Relaxed point defects in Ni4Ga3Ge (R3)

Each is one defect in a periodic cell, named by the atoms that it adds and removes. Nearby atoms may have rearranged, and its site needn't be the most stable one. Unless it was free, the lattice is the bulk crystal's, which may come from another functional.

One Ni vacancy (Ga27Ge9Ni35), relaxed in PBEsol:
71
Lattice="3.2708 -5.6652 7.8966 -6.5416 0 7.8966 -3.2708 -5.6652 -7.8966" pbc="T T T"
Ga -2.263 -8.166 -3.302
Ga -5.862 -5.249 -3.345
Ga -1.629 -3.533 -3.307
Ge -3.332 -5.614 -2.392
Ni -7.466 -5.118 -1.459
Ni -1.63 -9.584 -1.441
Ni -3.962 -7.966 -1.44
Ni -0.942 -5.104 -1.444
Ni -4.906 -3.935 -1.435
Ni -0.691 -2.273 -1.44
Ga -1.625 -7.295 -0.707
Ga -5.527 -6.293 -0.676
Ga -2.68 -3.394 -0.683
Ni -0.005 -11.319 0.023
Ni -3.271 -5.666 -0.012
Ge -3.266 -9.451 0.301
Ge -6.556 -3.778 0.304
Ge -0.007 -3.766 0.298
Ni -0.94 -8.892 1.173
Ni -4.909 -7.709 1.194
Ni -7.229 -6.063 1.194
Ni -0.691 -6.06 1.175
Ni -4.22 -3.232 1.185
Ni -1.644 -2.018 1.197
Ga -2.67 -7.184 1.945
Ga -1.582 -11.044 2.049
Ga -4.875 -5.428 1.955
Ga -8.818 -4.389 1.986
Ga -2.264 -4.396 1.952
Ga 0.592 -1.498 1.966
Ni -3.282 -9.439 2.636
Ni -6.553 -3.783 2.649
Ni -0.01 -3.768 2.637
Ge -6.536 -7.558 2.931
Ge -0.007 -7.555 2.925
Ge -3.279 -1.887 2.93
Ni -4.187 -7.025 3.822
Ni -8.173 -5.809 3.844
Ni -1.638 -5.82 3.814
Ni -3.959 -4.18 3.823
Ni -0.954 -1.359 3.816
Ga -2.186 -8.259 4.539
Ga -4.866 -9.205 4.589
Ga -5.934 -5.296 4.593
Ga 0.594 -5.274 4.592
Ga -1.619 -3.545 4.595
Ga -5.529 -2.505 4.593
Ni -6.536 -7.552 5.262
Ni 0.004 -7.53 5.268
Ni -3.271 -1.87 5.267
Ge -3.264 -5.693 5.558
Ni -3.955 -7.955 6.449
Ni -0.945 -5.119 6.454
Ni -4.912 -3.926 6.456
Ga -5.944 -9.063 7.207
Ga -1.608 -7.319 7.211
Ga -5.532 -6.284 7.219
Ga 1.011 -6.267 7.245
Ga -2.681 -3.406 7.218
Ga -4.878 -1.638 7.222
Ni -3.271 -5.671 7.901
Ni -4.918 -7.702 9.086
Ni -0.7 -6.071 9.085
Ni -4.223 -3.227 9.087
Ga -2.686 -7.18 9.86
Ga -4.889 -5.426 9.861
Ga -2.27 -4.405 9.854
Ni -4.221 -7.008 11.729
Ni -1.615 -5.812 11.726
Ni -3.957 -4.177 11.723
Ge -3.262 -5.663 13.464

One Ga vacancy (Ga26Ge9Ni36), relaxed in PBEsol:
71
Lattice="3.2708 -5.6652 7.8966 -6.5416 0 7.8966 -3.2708 -5.6652 -7.8966" pbc="T T T"
Ga -2.263 -8.177 -3.303
Ga -5.96 -5.287 -3.313
Ga -1.591 -3.536 -3.322
Ge -3.264 -5.656 -2.332
Ni -4.902 -3.972 -1.465
Ni -1.65 -9.593 -1.433
Ni -3.96 -7.943 -1.43
Ni -7.48 -5.104 -1.423
Ni -0.953 -5.106 -1.442
Ni -0.71 -2.282 -1.449
Ga -1.61 -7.311 -0.67
Ga -5.53 -6.28 -0.664
Ga -2.775 -3.317 -0.691
Ni -3.263 -5.646 0.011
Ge -3.297 -9.478 0.294
Ge -0.025 -3.763 0.289
Ge -6.445 -3.68 0.259
Ni -0.949 -8.902 1.19
Ni -4.909 -7.708 1.192
Ni -7.22 -6.053 1.189
Ni -0.695 -6.063 1.189
Ni -4.204 -3.254 1.211
Ni -1.644 -2.034 1.194
Ga -8.784 -4.39 1.932
Ga 0.591 -1.501 1.95
Ga -1.617 -11.084 1.96
Ga -2.676 -7.181 1.972
Ga -4.869 -5.427 1.974
Ga -2.257 -4.397 1.968
Ni -6.536 -3.777 2.616
Ni 0.005 -3.773 2.633
Ni -3.271 -9.42 2.651
Ge -6.543 -7.555 2.926
Ge 0.011 -7.557 2.913
Ge -3.278 -1.893 2.925
Ni -0.693 -9.833 3.821
Ni -4.203 -7.01 3.84
Ni -8.175 -5.812 3.819
Ni -1.623 -5.815 3.826
Ni -0.939 -1.338 3.829
Ni -3.926 -4.233 3.882
Ga -4.879 -9.208 4.584
Ga -5.932 -5.3 4.604
Ga 0.597 -5.301 4.598
Ga -1.598 -3.537 4.6
Ga -5.514 -2.524 4.564
Ga -2.233 -8.148 4.693
Ni 0.032 -7.568 5.227
Ni -6.551 -7.561 5.264
Ni -3.267 -1.895 5.267
Ge -3.182 -5.76 5.632
Ni -3.996 -7.968 6.446
Ni -0.97 -5.127 6.442
Ni -4.919 -3.913 6.461
Ga -5.955 -9.082 7.223
Ga -5.527 -6.276 7.213
Ga 0.901 -6.341 7.222
Ga -2.681 -3.423 7.218
Ga -4.885 -1.634 7.217
Ni -3.288 -5.659 7.932
Ni 3.221 -5.68 7.891
Ni -4.905 -7.696 9.071
Ni -0.663 -6.058 9.091
Ni -4.221 -3.218 9.085
Ga -2.639 -7.185 9.747
Ga -4.879 -5.419 9.844
Ga -2.253 -4.417 9.839
Ni -4.176 -7.015 11.673
Ni -1.649 -5.82 11.723
Ni -3.965 -4.184 11.714
Ge -3.291 -5.68 13.456

One Ge vacancy (Ga27Ge8Ni36), relaxed in PBEsol:
71
Lattice="3.2708 -5.6652 7.8966 -6.5416 0 7.8966 -3.2708 -5.6652 -7.8966" pbc="T T T"
Ga -2.301 -8.019 -3.259
Ga -1.735 -3.656 -3.271
Ga -5.746 -5.31 -3.224
Ni -3.319 -5.646 -2.318
Ni -1.646 -9.566 -1.451
Ni -0.761 -2.325 -1.463
Ni -3.971 -8.022 -1.415
Ni -7.446 -5.133 -1.441
Ni -0.911 -5.094 -1.432
Ga -2.932 -3.606 -0.875
Ga -1.689 -7.23 -0.765
Ga -5.349 -6.194 -0.78
Ni -3.235 -5.706 0.166
Ge -6.461 -3.746 0.235
Ge -3.274 -9.459 0.308
Ge -0.048 -3.758 0.289
Ni -0.959 -8.887 1.133
Ni -7.188 -6.055 1.124
Ni -1.646 -2.05 1.141
Ni -4.903 -7.7 1.183
Ni -0.689 -6.074 1.184
Ni -4.215 -3.211 1.187
Ga -1.602 -11.096 1.909
Ga -8.777 -4.389 1.885
Ga 0.599 -1.498 1.909
Ga -2.661 -7.204 2.002
Ga -4.876 -5.415 1.96
Ga -2.252 -4.377 1.954
Ni -6.56 -3.775 2.616
Ni 0.003 -3.749 2.633
Ni -3.248 -9.461 2.662
Ge -0.011 -7.556 2.91
Ge -6.534 -7.537 2.906
Ge -3.255 -1.873 2.919
Ni -0.683 -9.785 3.681
Ni -8.155 -5.836 3.715
Ni -0.971 -1.356 3.718
Ni -4.202 -7.011 3.843
Ni -1.635 -5.798 3.831
Ni -3.965 -4.171 3.831
Ga -4.84 -9.217 4.599
Ga -5.967 -5.278 4.572
Ga 0.589 -5.244 4.588
Ga -1.603 -3.518 4.581
Ga -5.561 -2.523 4.589
Ga -2.232 -8.221 4.667
Ni -6.519 -7.55 5.247
Ni -0.004 -7.524 5.252
Ni -3.284 -1.884 5.264
Ge -3.268 -5.658 5.567
Ni -3.973 -7.934 6.45
Ni -0.96 -5.136 6.461
Ni -4.919 -3.923 6.459
Ga -5.956 -9.053 7.193
Ga -1.61 -7.402 7.186
Ga -5.542 -6.275 7.226
Ga 0.989 -6.321 7.196
Ga -2.692 -3.389 7.228
Ga -4.872 -1.642 7.194
Ni -3.262 -5.674 7.909
Ni -4.911 -7.683 9.08
Ni -0.71 -6.076 9.067
Ni -4.218 -3.228 9.084
Ga -2.687 -7.172 9.878
Ga -4.886 -5.411 9.87
Ga -2.253 -4.397 9.88
Ni -4.258 -7.065 11.738
Ni -1.564 -5.813 11.747
Ni -3.984 -4.117 11.736
Ge -3.28 -5.671 13.42
Ni -3.281 -5.668 15.752
